Relaxed structures: Rb2ZnPo2

In Rb2ZnPo2, every Zn atom was replaced by Mg, Cu or Sn. Each began in the structure of Rb2ZnPo2, and the atoms and the lattice relaxed within its symmetry.

Rb2ZnPo2 (Ibam), relaxed in PBEsol (VASP):
{"group": "Ibam", "cell": {"a": 7.612, "b": 14.763, "c": 7.197}, "sites": [["Po", "8j", 0.1869, 0.1055, 0.5], ["Rb", "8j", 0.1842, 0.3604, 0.5], ["Zn", "4a", 0, 0, 0.25]]}

Rb2ZnPo2 (Ibam), relaxed in optB88-vdW (SIESTA):
{"group": "Ibam", "cell": {"a": 7.648, "b": 14.809, "c": 7.295}, "sites": [["Po", "8j", 0.1913, 0.1088, 0.5], ["Rb", "8j", 0.1825, 0.3609, 0.5], ["Zn", "4a", 0, 0, 0.25]]}

Rb2MgPo2 (Ibam), relaxed in PBEsol (VASP):
{"group": "Ibam", "cell": {"a": 7.833, "b": 14.958, "c": 7.281}, "sites": [["Mg", "4a", 0, 0, 0.25], ["Po", "8j", 0.1982, 0.1085, 0.5], ["Rb", "8j", 0.1753, 0.3569, 0.5]]}

Rb2MgPo2 (Ibam), relaxed in optB88-vdW (SIESTA):
{"group": "Ibam", "cell": {"a": 7.9, "b": 14.947, "c": 7.34}, "sites": [["Mg", "4a", 0, 0, 0.25], ["Po", "8j", 0.1996, 0.1105, 0.5], ["Rb", "8j", 0.1712, 0.3578, 0.5]]}

Rb2CuPo2 (Ibam), relaxed in PBEsol (VASP):
{"group": "Ibam", "cell": {"a": 7.516, "b": 14.698, "c": 7.013}, "sites": [["Cu", "4a", 0, 0, 0.25], ["Po", "8j", 0.1777, 0.1036, 0.5], ["Rb", "8j", 0.1828, 0.3606, 0.5]]}

Rb2CuPo2 (Ibam), relaxed in optB88-vdW (SIESTA):
{"group": "Ibam", "cell": {"a": 7.578, "b": 14.759, "c": 7.099}, "sites": [["Cu", "4a", 0, 0, 0.25], ["Po", "8j", 0.1843, 0.1081, 0.5], ["Rb", "8j", 0.1818, 0.3619, 0.5]]}

Rb2SnPo2 (Ibam), relaxed in PBEsol (VASP):
{"group": "Ibam", "cell": {"a": 7.981, "b": 15.235, "c": 7.73}, "sites": [["Po", "8j", 0.2161, 0.1156, 0.5], ["Rb", "8j", 0.1825, 0.3588, 0.5], ["Sn", "4a", 0, 0, 0.25]]}

Rb2SnPo2 (Ibam), relaxed in optB88-vdW (SIESTA):
{"group": "Ibam", "cell": {"a": 8.136, "b": 15.187, "c": 7.757}, "sites": [["Po", "8j", 0.2211, 0.1191, 0.5], ["Rb", "8j", 0.1768, 0.3614, 0.5], ["Sn", "4a", 0, 0, 0.25]]}
